Relaxed crystal structures

Hf3Al3C (Fd-3m), relaxed in r2SCAN:
{"group": "Fd-3m", "origin": 2, "cell": {"a": 12.241}, "sites": [["Hf", "48f", 0.4406, 0.125, 0.125], ["Al", "16c", 0, 0, 0], ["Al", "32e", 0.2105, 0.2105, 0.2105], ["C", "16d", 0.5, 0.5, 0.5]]}

Ta3Zn3C (Fd-3m), relaxed in r2SCAN:
{"group": "Fd-3m", "origin": 2, "cell": {"a": 11.661}, "sites": [["Ta", "48f", 0.4446, 0.125, 0.125], ["Zn", "16c", 0, 0, 0], ["Zn", "32e", 0.2069, 0.2069, 0.2069], ["C", "16d", 0.5, 0.5, 0.5]]}

Ta3Zn2GaC (Fd-3m), relaxed in r2SCAN:
{"group": "Fd-3m", "origin": 2, "cell": {"a": 11.669}, "sites": [["Ta", "48f", 0.4431, 0.125, 0.125], ["Ga", "16c", 0, 0, 0], ["Zn", "32e", 0.2086, 0.2086, 0.2086], ["C", "16d", 0.5, 0.5, 0.5]]}

Ta3CuAl2C (Fd-3m), relaxed in r2SCAN:
{"group": "Fd-3m", "origin": 2, "cell": {"a": 11.651}, "sites": [["Ta", "48f", 0.4416, 0.125, 0.125], ["Cu", "16c", 0, 0, 0], ["Al", "32e", 0.2082, 0.2082, 0.2082], ["C", "16d", 0.5, 0.5, 0.5]]}

W3NiZn2C (Fd-3m), relaxed in r2SCAN:
{"group": "Fd-3m", "origin": 2, "cell": {"a": 11.194}, "sites": [["W", "48f", 0.432, 0.125, 0.125], ["Ni", "16c", 0, 0, 0], ["Zn", "32e", 0.2077, 0.2077, 0.2077], ["C", "16d", 0.5, 0.5, 0.5]]}

Ta3AuAl2C (Fd-3m), relaxed in r2SCAN:
{"group": "Fd-3m", "origin": 2, "cell": {"a": 11.836}, "sites": [["Ta", "48f", 0.4453, 0.125, 0.125], ["Au", "16c", 0, 0, 0], ["Al", "32e", 0.2107, 0.2107, 0.2107], ["C", "16d", 0.5, 0.5, 0.5]]}

Ta3Zn2InC (Fd-3m), relaxed in r2SCAN:
{"group": "Fd-3m", "origin": 2, "cell": {"a": 11.9}, "sites": [["Ta", "48f", 0.4462, 0.125, 0.125], ["In", "16c", 0, 0, 0], ["Zn", "32e", 0.2131, 0.2131, 0.2131], ["C", "16d", 0.5, 0.5, 0.5]]}

Ta3Be2GaC (Fd-3m), relaxed in r2SCAN:
{"group": "Fd-3m", "origin": 2, "cell": {"a": 11.362}, "sites": [["Ta", "48f", 0.439, 0.125, 0.125], ["Ga", "16c", 0, 0, 0], ["Be", "32e", 0.2081, 0.2081, 0.2081], ["C", "16d", 0.5, 0.5, 0.5]]}

Ta3Be2AlC (Fd-3m), relaxed in r2SCAN:
{"group": "Fd-3m", "origin": 2, "cell": {"a": 11.388}, "sites": [["Ta", "48f", 0.4386, 0.125, 0.125], ["Al", "16c", 0, 0, 0], ["Be", "32e", 0.2087, 0.2087, 0.2087], ["C", "16d", 0.5, 0.5, 0.5]]}

Ta3Be2GaC (Fd-3m), relaxed in PBEsol:
{"group": "Fd-3m", "origin": 2, "cell": {"a": 11.312}, "sites": [["Ta", "48f", 0.4387, 0.125, 0.125], ["Ga", "16c", 0, 0, 0], ["Be", "32e", 0.2086, 0.2086, 0.2086], ["C", "16d", 0.5, 0.5, 0.5]]}

Ta3Be2GaC (F-43m), relaxed in r2SCAN:
{"group": "F-43m", "cell": {"a": 11.382}, "sites": [["Ta", "24f", 0.3152, 0, 0], ["Ta", "24g", 0.4394, 0.25, 0.25], ["Ga", "16e", 0.0832, 0.0832, 0.0832], ["Be", "16e", 0.6709, 0.6709, 0.6709], ["Be", "16e", 0.8681, 0.8681, 0.8681], ["C", "16e", 0.3746, 0.3746, 0.3746]]}

Ta3Be2GaC (P3m1), relaxed in r2SCAN:
{"group": "P3m1", "cell": {"a": 3.05, "c": 11.916}, "sites": [["C", "1a", 0, 0, 0], ["Ta", "1b", "1/3", "2/3", 0.1059], ["Ga", "1c", "2/3", "1/3", 0.2922], ["Ta", "1b", "1/3", "2/3", 0.4787], ["Be", "1c", "2/3", "1/3", 0.6345], ["Be", "1b", "1/3", "2/3", 0.7356], ["Ta", "1c", "2/3", "1/3", 0.8942]]}
